Relaxed point defects in SiO2 (P41212)

Each is one defect in a periodic cell, named by the atoms that it adds and removes. Nearby atoms may have rearranged, and its site needn't be the most stable one. Unless it was free, the lattice is the bulk crystal's, which may come from another functional.

One interstitial Cu atom (CuO32Si16, charge +1), loosely relaxed in r2SCAN:
49
Lattice="4.984 4.984 -6.9257 4.984 -4.984 -6.9257 -4.984 4.984 -6.9257" pbc="T T T"
O 5.531 3.652 -17.638
Si 4.032 3.87 -17.108
O 3.764 5.415 -16.751
Si 8.395 1.425 -15.653
O 3.846 3.014 -15.685
Si 3.598 1.396 -15.364
O 6.914 1.13 -15.087
O 1.962 6.509 -15.15
O 2.052 1.175 -15.005
O 4.522 1.039 -14.087
Si 0.893 6.104 -14.005
Cu 3.805 3.819 -13.861
Si 0.944 0.949 -13.848
Si 6.102 0.886 -13.718
O 1.063 4.524 -13.636
O 1.167 2.064 -12.696
O 6.499 1.961 -12.577
O 1.132 6.916 -12.637
Si 1.405 3.61 -12.347
Si 1.429 8.389 -12.052
O 3.023 3.851 -12.025
O 2.988 -1.476 -11.663
O 7.98 -1.641 -11.283
O 5.427 3.772 -10.969
O 0.592 4.002 -11.026
O 5.449 -1.316 -10.779
Si 3.885 4.034 -10.604
Si 3.901 -1.089 -10.389
Si -0.888 4.09 -10.395
O 3.67 5.53 -10.065
O 3.653 0.457 -10.004
O -1.011 5.567 -9.764
O 3.364 2.995 -9.505
O -1.07 2.992 -9.224
O 3.527 -1.999 -9.11
Si 3.342 1.526 -8.845
Si -1.478 1.538 -8.678
O 1.867 1.311 -8.222
O 4.466 -3.913 -7.566
O 4.4 1.402 -7.638
O -0.59 1.119 -7.369
Si 0.978 0.978 -6.932
O 1.145 -0.587 -6.499
O -3.907 4.476 -6.273
O 1.415 4.399 -6.225
O 1.289 1.87 -5.639
Si 1.547 -1.482 -5.192
Si 1.526 3.342 -5.016
O 3.005 -1.099 -4.642

One interstitial Cu atom (CuO32Si16, atomic moments summing to 0.5 μB), loosely relaxed in r2SCAN:
49
Lattice="4.984 4.984 -6.9257 4.984 -4.984 -6.9257 -4.984 4.984 -6.9257" pbc="T T T"
O 5.595 3.863 -17.799
Si 4.062 3.941 -17.327
O 3.77 5.422 -16.766
O 3.825 2.868 -16.139
Si 3.451 1.368 -15.652
Si 3.412 6.391 -15.527
O 6.963 1.377 -15.156
O 1.93 1.325 -15.114
O 1.914 6.091 -15.017
O 4.477 0.841 -14.522
Si 5.987 0.902 -13.96
Si 0.989 1.005 -13.842
Cu 3.694 3.638 -13.831
Si 0.904 5.984 -13.762
O 0.851 4.475 -13.198
O 6.107 1.908 -12.703
O 1.288 1.943 -12.56
O 1.373 6.966 -12.57
Si 6.409 3.407 -12.193
Si 1.358 3.47 -12.041
O 8.089 -1.369 -11.651
O 3.089 -1.227 -11.64
O 2.867 3.84 -11.578
O 5.427 3.781 -10.968
O 5.586 -1.104 -10.931
O 0.415 3.63 -10.74
Si 4.074 -0.919 -10.397
Si -1.143 3.848 -10.383
Si 3.95 4.065 -10.395
O -1.414 5.395 -10.023
O 3.883 0.594 -9.866
O 3.876 5.593 -9.905
O 3.631 3.098 -9.154
O 3.772 -1.898 -9.148
O -1.509 2.937 -9.103
Si 3.524 -3.414 -8.66
Si 3.479 1.576 -8.651
O 1.945 1.334 -8.212
O 4.442 -3.76 -7.377
O -0.529 1.211 -7.375
O 4.406 1.368 -7.348
Si 1.014 1.002 -6.938
O 1.263 -0.536 -6.499
O 1.374 4.404 -6.525
O -3.761 4.457 -6.466
O 1.325 1.942 -5.668
Si -3.413 3.522 -5.199
Si 1.58 3.473 -5.224
O 2.948 -1.529 -4.743

One interstitial Cu atom (CuO32Si16, charge +3), loosely relaxed in r2SCAN:
49
Lattice="4.984 4.984 -6.9257 4.984 -4.984 -6.9257 -4.984 4.984 -6.9257" pbc="T T T"
O 5.437 3.721 -18.235
Si 4.119 3.99 -17.35
O 4.204 5.539 -16.893
O 4.091 3.054 -16.032
Si 8.099 1.567 -15.761
Si 3.631 1.636 -15.434
O 2.164 5.857 -15.3
O 2.031 1.599 -15.224
O 6.764 1.422 -14.886
Si 0.855 1.2 -14.211
Si 1.177 5.867 -14.034
O 4.293 1.401 -13.909
Si 5.907 1.099 -13.572
O 6.044 -0.449 -13.177
O 1.381 4.542 -13.149
O 1.526 7.141 -13.104
O 1.238 1.934 -12.751
O 6.266 2.008 -12.284
O 2.885 -0.727 -12.082
Si 1.428 3.416 -12.05
Cu 3.121 1.24 -11.972
O 3.008 3.162 -11.525
O 7.808 -1.233 -11.344
O 5.218 -1.561 -10.97
O 5.404 4.062 -10.859
O 0.537 3.629 -10.758
Si 3.748 -1.06 -10.662
Si 3.919 3.929 -10.299
O 3.763 0.546 -10.182
Si -0.92 3.978 -10.123
O 3.273 5.342 -9.913
O 2.976 -2.018 -9.663
O -0.87 5.455 -9.504
O 3.841 2.918 -9.057
O -1.266 2.939 -8.939
Si -1.307 1.351 -8.668
Si 3.576 1.379 -8.714
O 2.071 1.108 -8.259
O 4.41 -3.352 -7.856
O 4.636 0.847 -7.642
O -0.401 1.049 -7.36
Si 1.15 0.897 -6.943
O -4.067 4.618 -6.896
O 1.398 -0.589 -6.381
O 1.521 1.972 -5.807
Si -3.623 3.662 -5.686
Si 1.439 3.429 -5.141
Si 1.534 -1.411 -5.003
O 2.991 -1.165 -4.385

One interstitial Cu atom (CuO32Si16, charge +2, atomic moments summing to 1 μB), loosely relaxed in r2SCAN:
49
Lattice="4.984 4.984 -6.9257 4.984 -4.984 -6.9257 -4.984 4.984 -6.9257" pbc="T T T"
O 5.476 3.575 -17.707
Si 3.987 3.872 -17.208
O 3.736 5.429 -16.907
O 3.799 3.107 -15.696
Si 8.351 1.422 -15.607
Si 3.631 1.464 -15.327
O 2.001 6.589 -15.271
O 6.897 1.14 -14.969
O 2.098 1.183 -14.996
Si 0.983 6.083 -14.121
O 4.524 1.429 -13.954
Si 0.96 0.955 -13.856
Cu 3.872 3.832 -13.859
O 1.414 4.519 -13.753
Si 6.092 0.997 -13.59
O 6.201 -0.508 -13.058
O 1.209 2.092 -12.722
O 1.122 6.893 -12.745
O 6.599 2.007 -12.436
Si 1.478 3.627 -12.385
Si 1.414 8.345 -12.105
O 3.122 3.806 -12.024
O 7.902 -1.692 -11.321
O 0.609 4.128 -11.156
O 5.439 3.745 -10.804
O 5.398 -1.394 -10.7
Si 3.881 3.992 -10.507
Si 3.834 -1.145 -10.397
Si -0.811 4.156 -10.388
O 3.569 0.418 -10.097
O 3.581 5.479 -10.001
O -0.831 5.575 -9.617
O 3.299 2.922 -9.47
O -0.914 2.966 -9.297
O 3.425 -2.01 -9.098
Si 3.336 1.42 -8.868
Si -1.448 1.534 -8.81
O 1.9 1.156 -8.172
O 4.466 1.207 -7.737
O 4.49 -3.882 -7.574
O -0.624 0.943 -7.494
Si 0.932 0.934 -6.932
O 0.971 -0.616 -6.362
O -3.891 4.486 -6.284
O 1.141 1.912 -5.7
Si 1.549 -1.44 -5.044
Si 1.417 3.344 -5.001
O -2.017 3.413 -4.765
O 2.982 -0.912 -4.554

One interstitial Cu atom (CuO32Si16, charge -1), loosely relaxed in r2SCAN:
49
Lattice="4.984 4.984 -6.9257 4.984 -4.984 -6.9257 -4.984 4.984 -6.9257" pbc="T T T"
O 5.747 4.063 -17.796
Si 4.196 3.917 -17.353
O 3.927 2.482 -16.73
O 3.92 5.202 -16.429
Si 3.388 1.536 -15.472
O 6.905 1.472 -15.393
Si 3.571 6.153 -15.193
O 1.725 1.616 -15.127
O 4.541 0.604 -14.662
O 2.124 5.71 -14.623
Si 6.023 0.883 -14.154
Si 0.821 1.195 -13.881
Cu 3.561 3.179 -13.819
Si 0.896 6.054 -13.647
O 1.202 -0.31 -13.414
O 6.198 1.857 -12.87
O 0.415 4.717 -12.891
O 0.88 2.132 -12.551
O 1.376 7.169 -12.593
Si 6.423 3.274 -12.15
Si 0.991 3.593 -11.88
O 3.184 -1.062 -11.815
O 8.251 -0.95 -11.754
O 2.564 3.938 -11.634
O 5.149 3.654 -11.236
O 5.695 -1.06 -11.146
Si 4.201 -0.87 -10.575
Si 3.764 4.064 -10.555
O 0.192 3.66 -10.485
O 3.852 5.584 -10.051
O 4.05 0.62 -9.96
Si -1.374 3.736 -9.988
O -1.896 5.181 -9.623
O 3.854 -1.898 -9.375
O 3.458 3.096 -9.311
Si 3.485 -3.379 -8.839
Si 3.56 1.588 -8.765
O -1.509 2.703 -8.742
O 2.104 1.156 -8.225
O 4.615 1.601 -7.553
O 4.272 -3.736 -7.479
O -0.286 1.075 -7.099
Si 1.303 0.937 -6.832
O 1.578 4.415 -6.74
O 1.686 -0.533 -6.302
O 1.756 2.026 -5.729
Si 1.815 3.604 -5.371
Si -3.359 3.727 -5.261
O 2.74 -1.863 -4.299

One interstitial H atom (HO32Si16, charge +1), loosely relaxed in r2SCAN:
49
Lattice="4.984 4.984 -6.9257 4.984 -4.984 -6.9257 -4.984 4.984 -6.9257" pbc="T T T"
O 5.459 4.17 -17.886
Si 3.908 4.077 -17.447
O 3.481 5.5 -16.81
O 3.714 2.952 -16.318
Si 3.582 1.524 -15.62
Si 3.335 6.295 -15.42
O 6.988 1.286 -15.306
O 2.046 1.293 -15.192
O 1.915 6.008 -14.734
O 4.536 1.457 -14.326
Si 1.025 0.977 -13.985
Si 6.07 1.076 -13.991
Si 0.765 5.978 -13.604
O 0.71 4.524 -12.872
O 6.569 2.018 -12.783
O 1.326 1.947 -12.711
O 1.058 7.052 -12.449
Si 1.431 3.379 -12.043
O 7.989 -1.221 -11.816
O 2.966 -1.253 -11.669
O 2.911 3.714 -11.588
O 5.51 3.846 -11.193
O 5.497 -1.065 -11.022
Si 3.992 -0.915 -10.47
O 0.534 3.247 -10.531
Si 4.078 4.061 -10.511
Si -1.077 3.811 -10.135
O 3.926 5.591 -10.055
O 3.774 0.601 -9.951
H 0.989 2.728 -9.789
O -0.936 5.342 -9.733
O 3.748 -1.897 -9.216
O 3.871 3.1 -9.227
O -1.496 2.892 -8.894
Si 3.544 -3.436 -8.796
Si 3.507 1.608 -8.728
O 1.898 1.594 -8.367
O 4.495 -3.767 -7.535
O -0.47 0.919 -7.469
O 4.323 1.232 -7.391
Si 1.081 1.031 -7.044
O 1.627 -0.421 -6.585
O -3.762 4.443 -6.577
O 1.158 4.513 -6.619
O 1.251 2.038 -5.804
Si 1.684 -1.452 -5.339
Si 1.469 3.569 -5.346
Si -3.552 3.608 -5.211
O 3.112 -1.347 -4.57

One interstitial H atom (HO32Si16, charge -1), loosely relaxed in r2SCAN:
49
Lattice="4.984 4.984 -6.9257 4.984 -4.984 -6.9257 -4.984 4.984 -6.9257" pbc="T T T"
O 5.525 3.913 -17.88
Si 4.027 4.113 -17.317
O 3.852 5.625 -16.782
O 3.727 3.118 -16.082
Si 8.452 1.417 -15.586
Si 3.557 1.59 -15.583
O 2.018 1.255 -15.24
O 2.009 6.557 -15.122
O 6.969 1.353 -14.959
O 4.464 1.344 -14.266
Si 1.087 0.878 -13.961
Si 1.092 5.999 -13.904
Si 5.962 1.054 -13.748
O 1.59 4.532 -13.564
H -0.176 3.274 -12.987
O 1.515 1.768 -12.71
O 1.244 6.913 -12.568
O 6.31 1.951 -12.454
Si 1.222 3.39 -12.374
Si 1.519 8.443 -12.165
Si 6.4 3.484 -11.935
O 2.829 3.54 -11.694
O 3.039 -1.373 -11.635
O 8.003 -1.161 -11.623
O 0.561 3.822 -10.891
O 5.528 -1.241 -10.83
O 5.307 3.746 -10.798
Si 3.723 3.902 -10.45
Si 3.992 -1.054 -10.373
Si -0.899 4.072 -10.314
O 3.785 0.469 -9.905
O 3.541 5.443 -9.947
O -0.975 5.626 -9.872
O 3.703 -2.04 -9.136
O 3.501 2.968 -9.127
O -1.085 3.144 -8.997
Si 3.476 1.437 -8.649
Si -1.418 1.624 -8.597
O 1.988 1.124 -8.108
O 4.535 -3.988 -7.531
O 4.53 1.151 -7.46
O -0.505 1.205 -7.329
Si 1.011 0.949 -6.845
O -3.677 4.319 -6.586
O 1.102 4.483 -6.393
O 1.15 -0.551 -6.291
O 1.4 1.985 -5.665
Si 1.51 3.514 -5.171
O 2.871 -1.217 -4.405

One interstitial H atom (HO80Si40, atomic moments summing to 0.5 μB), relaxed in r2SCAN:
121
Lattice="4.984 9.968 -6.9257 4.984 9.968 6.9257 9.968 -4.984 -6.9257" pbc="T T T"
O 12.987 3.699 -11.623
Si 13.972 4.012 -10.385
O 13.781 5.538 -9.901
O 13.672 3.044 -9.131
O 8.602 8.012 -9.105
O 13.733 8.019 -9.083
Si 8.441 6.474 -8.65
Si 13.468 6.492 -8.636
O 11.921 1.335 -8.2
O 11.93 6.312 -8.18
O 16.879 11.25 -8.183
O 9.442 1.155 -7.426
O 14.41 6.136 -7.376
O 9.43 6.165 -7.415
O 14.398 11.163 -7.37
H 8.704 -1.395 -6.863
Si 10.969 0.974 -6.95
Si 10.956 5.968 -6.937
Si 10.948 10.948 -6.928
Si 15.93 10.947 -6.915
O 11.236 -0.545 -6.484
O 11.16 4.438 -6.466
O 6.201 9.417 -6.454
O 11.143 9.418 -6.46
O 16.139 9.42 -6.446
O 6.296 1.944 -5.662
O 11.239 1.936 -5.687
O 6.261 6.926 -5.674
O 11.266 6.925 -5.677
O 11.265 11.908 -5.671
O 16.273 11.916 -5.671
Si 11.46 -1.523 -5.219
Si 6.492 3.469 -5.182
Si 11.466 3.459 -5.218
Si 6.493 8.45 -5.198
Si 11.471 8.453 -5.208
Si 16.47 8.455 -5.197
Si 11.461 13.434 -5.192
Si 16.449 13.443 -5.184
O 13.004 3.614 -4.76
O 8.016 3.682 -4.701
O 8.017 8.64 -4.709
O 13.003 8.662 -4.749
O 8.001 13.55 -4.704
O 12.986 13.639 -4.716
O 7.964 -1.335 -4.616
O 10.492 -1.146 -3.988
O 10.517 3.794 -3.955
O 5.524 8.79 -3.955
O 15.498 8.78 -3.952
O 5.486 -1.228 -3.879
O 5.531 3.79 -3.926
O 10.513 8.768 -3.948
O 10.491 13.746 -3.941
O 15.472 13.739 -3.932
Si 4.003 4.004 -3.46
Si 8.996 3.996 -3.456
Si 13.926 3.962 -3.484
Si 8.988 8.966 -3.461
Si 13.966 8.959 -3.489
Si 8.961 13.923 -3.462
Si 13.944 13.948 -3.456
Si 8.991 -0.983 -3.429
O 3.773 0.539 -2.974
O 8.798 0.543 -2.954
O 3.805 5.532 -2.987
O 8.801 5.518 -2.962
O 13.631 5.476 -3.023
O 8.788 10.491 -2.976
O 13.748 10.474 -2.987
O 8.728 15.451 -3.004
O 13.746 15.475 -2.975
O 13.659 7.955 -2.268
O 3.677 3.039 -2.208
O 8.68 3.034 -2.198
O 13.626 2.99 -2.235
O 8.67 8.005 -2.205
O 8.662 12.977 -2.191
O 13.604 12.967 -2.218
Si 13.405 6.449 -1.758
Si 3.469 1.515 -1.725
Si 8.465 1.512 -1.71
Si 3.486 6.502 -1.737
Si 8.46 6.484 -1.714
Si 8.462 11.449 -1.718
Si 13.433 11.437 -1.732
Si 8.435 16.421 -1.747
O 6.932 1.308 -1.252
O 1.944 1.325 -1.244
O 6.931 6.285 -1.241
O 11.894 6.33 -1.213
O 6.935 11.238 -1.248
O 11.924 11.197 -1.224
O 11.904 16.223 -1.243
O 14.399 6.054 -0.553
O 4.44 1.191 -0.479
O 4.438 6.171 -0.477
O 9.429 11.139 -0.466
O 9.407 16.107 -0.496
O 9.408 6.175 -0.446
Si 0.961 0.96 -0.021
Si 5.962 5.964 0.009
Si 10.934 5.972 0.033
Si 5.975 10.932 0.013
Si 10.947 10.927 0.032
Si 10.929 15.919 0.003
O 6.158 4.435 0.482
O 11.143 4.438 0.487
O 6.174 9.409 0.492
O 11.14 14.399 0.495
O 11.109 9.411 0.554
O 1.198 1.951 1.229
O 6.269 6.923 1.271
O 11.243 6.911 1.306
O 6.308 11.91 1.254
Si 6.472 8.449 1.751
Si 11.437 8.435 1.796
O 7.993 8.65 2.238
O 8.025 13.651 2.211
O 5.501 8.795 2.995
Si 8.944 8.972 3.498

N in place of one O atom (NO31Si16, charge +1, atomic moments summing to 1.4 μB), relaxed in r2SCAN:
48
Lattice="4.984 4.984 -6.9257 4.984 -4.984 -6.9257 -4.984 4.984 -6.9257" pbc="T T T"
O 5.525 3.81 -17.798
Si 3.999 4.018 -17.323
O 3.802 5.554 -16.851
O 3.69 3.077 -16.041
Si 3.488 1.56 -15.56
Si 3.472 6.471 -15.571
O 1.96 1.31 -15.119
O 6.951 1.269 -15.117
O 1.934 6.308 -15.126
O 4.458 1.191 -14.334
Si 1 0.951 -13.875
Si 5.985 0.954 -13.861
Si 0.969 6.011 -13.873
O 1.206 4.457 -13.416
O 1.405 1.926 -12.624
O 6.31 1.925 -12.61
O 1.299 6.923 -12.59
Si 1.66 3.454 -12.267
Si 6.454 3.452 -12.15
O 3.036 -1.317 -11.637
O 8.014 -1.31 -11.636
O 3.074 3.745 -11.621
N 0.462 3.773 -11
O 5.526 -1.191 -10.863
O 5.548 3.753 -10.851
Si 4.001 -0.987 -10.385
Si -1.158 4.04 -10.327
Si 4.047 4.011 -10.339
O 3.79 0.543 -9.913
O 3.867 5.533 -9.873
O -1.189 5.571 -9.91
O 3.681 -1.94 -9.118
O -1.298 3.041 -9.1
O 3.651 3.03 -9.131
Si 3.456 1.495 -8.658
Si 3.497 -3.462 -8.635
O 1.928 1.3 -8.185
O 4.456 -3.766 -7.365
O -0.558 1.185 -7.39
O 4.423 1.189 -7.398
Si 0.974 0.982 -6.92
O 1.156 -0.558 -6.458
O -3.784 4.42 -6.462
O 1.185 4.413 -6.458
O 1.308 1.929 -5.661
Si -3.471 3.471 -5.187
Si 1.503 3.462 -5.189
O 3.003 -1.291 -4.717

N in place of one O atom (NO79Si40, charge -1), relaxed in r2SCAN:
120
Lattice="4.984 9.968 -6.9257 4.984 9.968 6.9257 9.968 -4.984 -6.9257" pbc="T T T"
O 13.004 3.66 -11.641
N 15.632 8.925 -10.74
Si 13.972 4.01 -10.394
O 13.757 5.531 -9.92
O 13.675 3.035 -9.141
O 8.665 8.002 -9.144
O 13.582 8.052 -9.124
Si 8.467 6.48 -8.657
Si 13.443 6.528 -8.682
O 11.931 1.319 -8.203
O 11.924 6.261 -8.186
O 16.898 11.293 -8.165
O 9.469 1.121 -7.407
O 9.429 6.168 -7.401
O 14.417 6.181 -7.431
O 14.391 11.148 -7.426
Si 11.006 0.926 -6.927
Si 10.962 5.963 -6.934
Si 10.918 10.991 -6.875
Si 15.911 10.955 -6.941
O 11.302 -0.582 -6.494
O 6.189 9.446 -6.46
O 11.152 4.443 -6.436
O 16.128 9.436 -6.443
O 11.14 9.455 -6.427
O 11.299 1.942 -5.703
O 6.292 1.955 -5.682
O 11.278 6.944 -5.691
O 6.282 6.951 -5.695
O 16.224 11.921 -5.681
O 6.316 11.929 -5.649
O 11.218 11.928 -5.594
Si 6.496 3.477 -5.199
Si 11.476 3.456 -5.202
Si 6.493 8.477 -5.211
Si 11.474 8.465 -5.2
Si 16.458 8.463 -5.203
Si 16.459 13.438 -5.192
Si 11.509 -1.475 -5.111
Si 11.474 13.456 -5.143
O 8.039 -1.332 -4.696
O 8.019 3.69 -4.717
O 12.998 3.685 -4.714
O 8.02 8.649 -4.719
O 13.001 8.663 -4.72
O 13.019 13.619 -4.699
O 5.527 8.786 -3.956
O 5.52 -1.173 -3.938
O 5.526 3.791 -3.95
O 10.508 3.766 -3.947
O 10.51 8.751 -3.937
O 15.493 8.762 -3.945
O 10.562 13.821 -3.869
O 15.508 13.755 -3.928
Si 9.074 -0.956 -3.461
Si 4.003 3.999 -3.466
Si 8.989 3.985 -3.459
Si 13.96 3.994 -3.457
Si 8.983 8.968 -3.465
Si 13.968 8.972 -3.466
Si 8.987 13.954 -3.484
Si 13.982 13.942 -3.445
O 3.782 0.535 -2.95
O 8.586 0.545 -2.985
O 3.817 5.529 -2.993
O 8.804 5.518 -2.985
O 13.754 5.514 -2.962
O 8.796 10.494 -2.989
O 13.772 10.499 -2.992
O 8.755 15.479 -2.997
O 13.77 15.468 -2.972
O 3.69 3.034 -2.215
O 8.656 3.044 -2.198
O 13.647 3.018 -2.216
O 8.66 8.004 -2.212
O 13.643 8.007 -2.217
O 8.701 12.991 -2.213
O 13.682 12.975 -2.187
Si 3.461 1.518 -1.71
Si 8.41 1.511 -1.734
Si 3.491 6.494 -1.738
Si 8.471 6.476 -1.731
Si 13.45 6.487 -1.711
Si 13.481 11.444 -1.714
Si 8.481 11.47 -1.742
Si 8.446 16.44 -1.746
O 1.928 1.333 -1.257
O 6.963 11.248 -1.251
O 11.924 16.25 -1.258
O 6.897 1.41 -1.175
O 6.948 6.263 -1.247
O 11.922 6.297 -1.231
O 11.954 11.249 -1.239
O 4.459 6.168 -0.486
O 9.433 6.169 -0.474
O 14.413 6.176 -0.461
O 9.454 11.136 -0.495
O 9.427 16.128 -0.498
O 4.408 1.201 -0.442
Si 0.995 1.027 0.032
Si 5.978 5.961 0.01
Si 10.956 5.979 0.022
Si 10.973 10.934 0.004
Si 5.968 10.958 -0.018
Si 10.949 15.939 -0.011
O 6.188 4.446 0.515
O 11.157 4.45 0.493
O 6.157 9.435 0.484
O 11.172 9.417 0.498
O 11.16 14.419 0.481
O 6.295 6.946 1.249
O 6.294 11.922 1.237
O 11.252 6.939 1.278
Si 6.486 8.472 1.734
Si 11.512 8.463 1.765
O 3.167 3.608 2.128
O 8.008 8.681 2.22
O 8.014 13.655 2.208
O 5.518 8.782 2.987
Si 8.984 8.988 3.47

N in place of one O atom (NO79Si40, atomic moments summing to 0.6 μB), relaxed in r2SCAN:
120
Lattice="4.984 9.968 -6.9257 4.984 9.968 6.9257 9.968 -4.984 -6.9257" pbc="T T T"
O 13.004 3.671 -11.642
N 15.586 8.798 -10.736
Si 13.967 3.993 -10.388
O 13.764 5.521 -9.912
O 13.65 3.03 -9.133
O 8.66 8.01 -9.135
O 13.589 8.008 -9.134
Si 8.457 6.484 -8.654
Si 13.429 6.477 -8.656
O 11.923 1.303 -8.173
O 11.906 6.261 -8.178
O 16.904 11.276 -8.172
O 9.434 1.17 -7.401
O 9.417 6.168 -7.396
O 14.407 6.172 -7.41
O 14.408 11.147 -7.418
Si 10.96 0.984 -6.918
Si 10.943 5.961 -6.921
Si 15.932 10.949 -6.928
Si 10.947 10.955 -6.912
O 11.19 -0.534 -6.424
O 11.146 4.437 -6.438
O 6.173 9.423 -6.438
O 11.154 9.427 -6.439
O 16.135 9.425 -6.443
O 6.285 1.943 -5.672
O 11.267 1.952 -5.665
O 6.285 6.927 -5.672
O 11.27 6.932 -5.675
O 6.316 11.91 -5.652
O 11.271 11.918 -5.659
O 16.245 11.913 -5.672
Si 11.547 -1.514 -5.191
Si 6.488 3.469 -5.193
Si 11.471 3.477 -5.184
Si 6.492 8.451 -5.19
Si 11.474 8.456 -5.191
Si 16.457 8.457 -5.194
Si 11.49 13.443 -5.182
Si 16.46 13.438 -5.191
O 8.007 -1.315 -4.716
O 8.014 3.674 -4.714
O 12.997 3.682 -4.708
O 8.018 8.65 -4.713
O 13.001 8.656 -4.712
O 13.023 13.638 -4.719
O 5.518 -1.192 -3.94
O 5.523 3.79 -3.941
O 10.504 3.793 -3.933
O 5.526 8.774 -3.939
O 10.51 8.769 -3.937
O 15.493 8.773 -3.939
O 10.552 13.77 -3.91
O 15.504 13.76 -3.932
Si 3.997 3.994 -3.461
Si 8.976 3.999 -3.461
Si 13.967 3.993 -3.456
Si 8.983 8.972 -3.461
Si 13.967 8.975 -3.46
Si 9.009 13.955 -3.472
Si 13.976 13.958 -3.457
Si 8.949 -0.981 -3.446
O 3.792 0.536 -2.973
O 8.722 0.554 -3.001
O 3.796 5.52 -2.981
O 8.774 5.526 -2.987
O 13.769 5.516 -2.966
O 8.778 10.497 -2.986
O 13.764 10.501 -2.981
O 8.774 15.475 -2.984
O 13.766 15.483 -2.977
O 3.679 3.029 -2.207
O 8.653 3.039 -2.205
O 13.651 3.019 -2.21
O 8.662 8.011 -2.205
O 13.651 8.011 -2.205
O 8.67 12.984 -2.229
O 13.656 12.991 -2.205
Si 3.477 1.505 -1.723
Si 8.445 1.513 -1.73
Si 3.481 6.487 -1.728
Si 8.459 6.485 -1.729
Si 13.451 6.488 -1.717
Si 8.46 11.465 -1.736
Si 13.45 11.465 -1.726
Si 8.46 16.445 -1.733
O 6.935 11.262 -1.254
O 11.914 16.251 -1.252
O 1.951 1.307 -1.24
O 6.924 1.314 -1.24
O 6.934 6.281 -1.248
O 11.924 6.282 -1.242
O 11.923 11.265 -1.247
O 4.438 1.189 -0.466
O 4.445 6.165 -0.476
O 9.427 6.162 -0.481
O 14.417 6.178 -0.461
O 9.426 11.149 -0.482
O 9.424 16.13 -0.477
Si 0.991 0.983 0.015
Si 5.971 5.963 0.006
Si 10.951 5.961 0.004
Si 10.951 10.945 0.001
Si 5.965 10.951 -0.003
Si 10.95 15.929 0.001
O 6.177 4.439 0.491
O 11.156 4.435 0.482
O 6.164 9.425 0.481
O 11.149 9.418 0.478
O 11.155 14.404 0.48
O 6.285 11.916 1.25
O 6.286 6.934 1.255
O 11.261 6.926 1.258
Si 6.488 8.461 1.733
Si 11.465 8.453 1.732
O 3.133 3.656 2.145
O 8.013 8.664 2.212
O 8.015 13.644 2.213
O 5.523 8.777 2.986
Si 8.978 8.979 3.467

F in place of one O atom (FO31Si16, charge -1), relaxed in r2SCAN:
48
Lattice="4.984 4.984 -6.9257 4.984 -4.984 -6.9257 -4.984 4.984 -6.9257" pbc="T T T"
O 5.59 3.613 -17.745
Si 4.05 3.816 -17.298
O 3.782 5.359 -16.942
O 3.755 2.953 -15.974
Si 3.458 6.336 -15.693
Si 3.531 1.417 -15.501
O 6.971 1.519 -15.111
O 1.976 6.015 -15.126
O 2.023 1.329 -14.921
O 4.525 1.097 -14.262
Si 0.968 5.922 -13.871
Si 0.949 0.998 -13.769
Si 6.083 1.05 -13.844
O 0.886 4.422 -13.318
O 1.443 6.916 -12.682
O 6.346 2.027 -12.591
O 1.043 1.96 -12.486
Si 1.025 3.518 -11.949
O 8.101 -1.584 -11.623
O 3.08 -1.284 -11.627
O 2.592 3.768 -11.485
O 5.276 3.941 -11.196
O 5.603 -1.145 -10.976
Si 3.825 4.09 -10.51
Si 4.104 -0.94 -10.426
Si -0.722 3.949 -10.307
O 3.927 0.59 -9.951
O 3.708 5.619 -9.993
O -1.249 5.474 -9.858
O -1.456 2.846 -9.287
O 3.85 -1.895 -9.151
O 3.765 3.109 -9.225
F 0.624 4.056 -9.238
Si 3.508 -3.411 -8.702
Si 3.546 1.597 -8.739
O 2.009 1.352 -8.32
O -0.486 1.048 -7.561
O 4.46 -3.87 -7.49
O 4.476 1.359 -7.445
Si 1.046 0.979 -7.076
O 1.398 -0.505 -6.571
O -3.825 4.456 -6.354
O 1.508 4.546 -6.449
O 1.241 2.009 -5.847
Si 1.61 3.46 -5.27
Si 1.566 -1.406 -5.22
Si -3.422 3.432 -5.182
O 3.014 -1.193 -4.601

F in place of one O atom (FO31Si16, atomic moments summing to 0.5 μB), loosely relaxed in r2SCAN:
48
Lattice="4.984 4.984 -6.9257 4.984 -4.984 -6.9257 -4.984 4.984 -6.9257" pbc="T T T"
O 5.659 4.061 -17.888
Si 4.151 4.052 -17.314
O 3.775 5.521 -16.762
O 4.071 3.038 -16.064
Si 3.438 6.287 -15.38
Si 3.63 1.694 -15.311
O 1.99 5.79 -14.85
O 2.171 1.915 -14.651
O 4.708 1.319 -14.171
Si 6.254 0.912 -13.949
Si 0.983 1.174 -13.841
Si 0.83 6.038 -13.755
O 0.466 4.651 -13.013
O 6.859 1.893 -12.816
O 1.311 7.125 -12.668
O 0.686 2.063 -12.52
Si 6.573 3.37 -12.25
Si 1.071 3.545 -12.018
O 2.665 3.748 -11.903
O 3.167 -1.245 -11.752
O 8.147 -1.371 -11.588
O 5.184 3.44 -11.441
O 5.64 -1.251 -10.922
Si 3.812 3.93 -10.779
F 0.496 3.711 -10.554
Si 4.112 -1.012 -10.469
O 3.872 5.475 -10.291
O 3.942 0.49 -9.913
Si -2.235 4.069 -9.624
O 3.489 3.037 -9.481
O -1.431 5.466 -9.445
O 3.708 -2.051 -9.304
Si 3.58 6.349 -8.956
Si 3.478 1.576 -8.814
O -1.57 2.896 -8.717
O 2.091 6.037 -8.41
O 1.974 1.293 -8.309
O 4.645 -3.962 -7.803
O 4.474 1.576 -7.548
O -0.439 0.987 -7.32
Si 1.136 0.923 -6.98
O 1.548 -0.576 -6.551
O 1.385 4.386 -6.481
O -3.56 4.664 -6.51
O 1.475 1.902 -5.739
Si -3.359 3.648 -5.274
Si 1.662 3.418 -5.221
O 2.777 -1.278 -4.287
